Relaxed structures: P63/mmc Hf(0001) on P21/m MoTe2(001)

8 cells of Hf(0001) on 3 of MoTe2(001), with [11-20] along [100]; the film is strained by −0.5% and −4.8% in the plane and +1.0% along its normal. The learned potential PET-MAD placed the film on the substrate, for up to three pairs of terminations. DFT then relaxed up to 6 Å on each side of the interface, with the rest of the substrate held and the rest of the film rigid, and the same atoms of each slab alone.

The interface (Hf40Mo12Te24), relaxed in r2SCAN+rVV10:
76
Lattice="0 6.3308 0 -10.4918 0 0 0 0 38.4" pbc="T T F"
Te -9.613 5.041 7.444
Te -6.115 5.041 7.444
Te -2.618 5.041 7.444
Te -7.867 1.897 8.014
Te -4.369 1.897 8.014
Te -0.872 1.897 8.014
Mo -7.865 4.376 9.395
Mo -4.368 4.376 9.395
Mo -0.871 4.376 9.395
Mo -9.618 0.332 9.595
Mo -6.121 0.332 9.595
Mo -2.623 0.332 9.595
Te -9.616 2.803 10.944
Te -6.119 2.803 10.944
Te -2.622 2.803 10.944
Te -7.869 5.999 11.544
Te -4.372 5.999 11.544
Te -0.874 5.999 11.544
Te -0.867 3.439 14.522
Te -7.845 3.478 14.517
Te -4.331 3.46 14.55
Te -9.611 0.284 15.063
Te -6.083 0.283 15.093
Te -2.588 0.269 15.08
Mo -9.616 4.128 16.458
Mo -6.097 4.118 16.479
Mo -2.571 4.133 16.48
Mo -7.867 1.814 16.595
Mo -4.281 1.779 16.628
Mo -0.886 1.784 16.628
Te -7.856 5.684 17.943
Te -4.36 5.654 18.215
Te -0.82 5.657 18.214
Te -9.577 2.504 18.592
Te -6.117 2.459 18.595
Te -2.591 2.498 18.554
Hf -2.651 5.53 20.796
Hf -5.196 0.848 20.892
Hf -0.05 0.89 20.862
Hf -5.27 4.139 20.864
Hf -0.001 4.083 20.917
Hf -7.863 5.658 20.877
Hf -7.889 2.451 21.063
Hf -2.615 2.489 21.289
Hf -9.786 2.457 23.416
Hf -7.094 4.088 23.439
Hf -4.434 5.635 23.402
Hf -9.68 5.664 23.4
Hf -1.826 0.775 23.463
Hf -7.058 0.854 23.452
Hf -4.556 2.493 23.468
Hf -1.806 4.135 23.517
Hf -5.251 0.888 26.041
Hf -0.005 0.888 26.041
Hf -7.874 2.471 26.041
Hf -2.628 2.471 26.041
Hf -5.251 4.053 26.041
Hf -0.005 4.053 26.041
Hf -7.874 5.636 26.041
Hf -2.628 5.636 26.041
Hf -7.065 0.881 28.619
Hf -1.819 0.881 28.619
Hf -9.688 2.464 28.619
Hf -4.442 2.464 28.619
Hf -7.065 4.046 28.619
Hf -1.819 4.046 28.619
Hf -9.688 5.629 28.619
Hf -4.442 5.629 28.619
Hf -5.247 0.882 31.075
Hf -0.001 0.882 31.075
Hf -7.87 2.465 31.075
Hf -2.624 2.465 31.075
Hf -5.247 4.048 31.075
Hf -0.001 4.048 31.075
Hf -7.87 5.63 31.075
Hf -2.624 5.63 31.075

The strained slab of P63/mmc Hf(0001) alone (Hf40), relaxed in r2SCAN+rVV10:
40
Lattice="0 6.3308 0 -10.4918 0 0 0 0 24" pbc="T T F"
Hf -8.774 1.487 6.989
Hf -3.529 1.486 6.989
Hf -6.152 3.069 6.988
Hf -0.906 3.069 6.988
Hf -8.775 4.651 6.989
Hf -3.529 4.652 6.989
Hf -6.152 6.235 6.989
Hf -0.906 6.235 6.989
Hf -5.335 1.487 9.383
Hf -0.089 1.486 9.382
Hf -7.958 3.069 9.383
Hf -2.712 3.069 9.383
Hf -5.335 4.652 9.383
Hf -0.089 4.652 9.382
Hf -7.958 6.234 9.383
Hf -2.712 6.234 9.383
Hf -8.74 1.489 12.002
Hf -3.494 1.489 12.002
Hf -6.117 3.072 12.002
Hf -0.871 3.072 12.002
Hf -8.74 4.654 12.002
Hf -3.494 4.654 12.002
Hf -6.117 6.237 12.002
Hf -0.871 6.237 12.002
Hf -5.309 1.482 14.58
Hf -0.063 1.482 14.58
Hf -7.932 3.065 14.58
Hf -2.686 3.065 14.58
Hf -5.309 4.647 14.58
Hf -0.063 4.647 14.58
Hf -7.932 6.23 14.58
Hf -2.686 6.23 14.58
Hf -8.736 1.483 17.036
Hf -3.49 1.483 17.036
Hf -6.113 3.066 17.036
Hf -0.867 3.066 17.036
Hf -8.736 4.648 17.036
Hf -3.49 4.648 17.036
Hf -6.113 6.231 17.036
Hf -0.867 6.231 17.036

The interface (Hf40Mo12Te24), relaxed in r2SCAN+rVV10:
76
Lattice="0 6.3308 0 -10.4918 0 0 0 0 38.4" pbc="T T F"
Te -7.869 3.628 7.433
Te -4.371 3.628 7.433
Te -0.874 3.628 7.433
Te -9.618 0.441 8.006
Te -6.12 0.441 8.006
Te -2.623 0.441 8.006
Mo -9.616 4.297 9.382
Mo -6.119 4.297 9.382
Mo -2.622 4.297 9.382
Mo -7.871 2.01 9.585
Mo -4.374 2.01 9.585
Mo -0.877 2.01 9.585
Te -7.876 5.863 10.932
Te -4.378 5.863 10.932
Te -0.881 5.863 10.932
Te -9.617 2.672 11.535
Te -6.12 2.672 11.535
Te -2.623 2.672 11.535
Te -9.609 5.293 14.599
Te -6.1 5.269 14.561
Te -2.589 5.271 14.634
Te -7.865 2.123 15.127
Te -4.339 2.123 15.152
Te -0.845 2.146 15.159
Mo -7.836 4.614 16.518
Mo -4.391 4.62 16.541
Mo -0.819 4.618 16.562
Mo -9.643 0.627 16.7
Mo -6.118 0.594 16.652
Mo -2.535 0.631 16.704
Te -6.112 3.051 18.009
Te -9.562 3.089 18.288
Te -2.626 3.09 18.297
Te -0.848 6.254 18.63
Te -7.834 6.238 18.652
Te -4.378 6.273 18.664
Hf -8.814 1.532 20.921
Hf -0.92 3.227 20.864
Hf -3.538 4.621 20.937
Hf -3.466 1.577 20.953
Hf -6.134 3.1 20.954
Hf -8.763 4.674 20.983
Hf -6.158 6.314 21.128
Hf -0.888 6.266 21.369
Hf -5.329 1.574 23.521
Hf -0.095 1.652 23.532
Hf -7.953 3.09 23.465
Hf -2.705 3.124 23.468
Hf -5.366 4.673 23.507
Hf -8.057 6.302 23.48
Hf -2.828 6.267 23.541
Hf -0.077 4.622 23.59
Hf -8.768 1.542 26.108
Hf -3.522 1.542 26.108
Hf -6.145 3.124 26.108
Hf -0.899 3.124 26.108
Hf -8.768 4.707 26.108
Hf -3.522 4.707 26.108
Hf -6.145 6.29 26.108
Hf -0.899 6.29 26.108
Hf -5.337 1.535 28.686
Hf -0.091 1.535 28.686
Hf -7.959 3.117 28.686
Hf -2.713 3.117 28.686
Hf -5.337 4.7 28.686
Hf -0.091 4.7 28.686
Hf -7.959 6.283 28.686
Hf -2.713 6.283 28.686
Hf -8.764 1.536 31.142
Hf -3.518 1.536 31.142
Hf -6.141 3.118 31.142
Hf -0.895 3.118 31.142
Hf -8.764 4.701 31.142
Hf -3.518 4.701 31.142
Hf -6.141 6.284 31.142
Hf -0.895 6.284 31.142
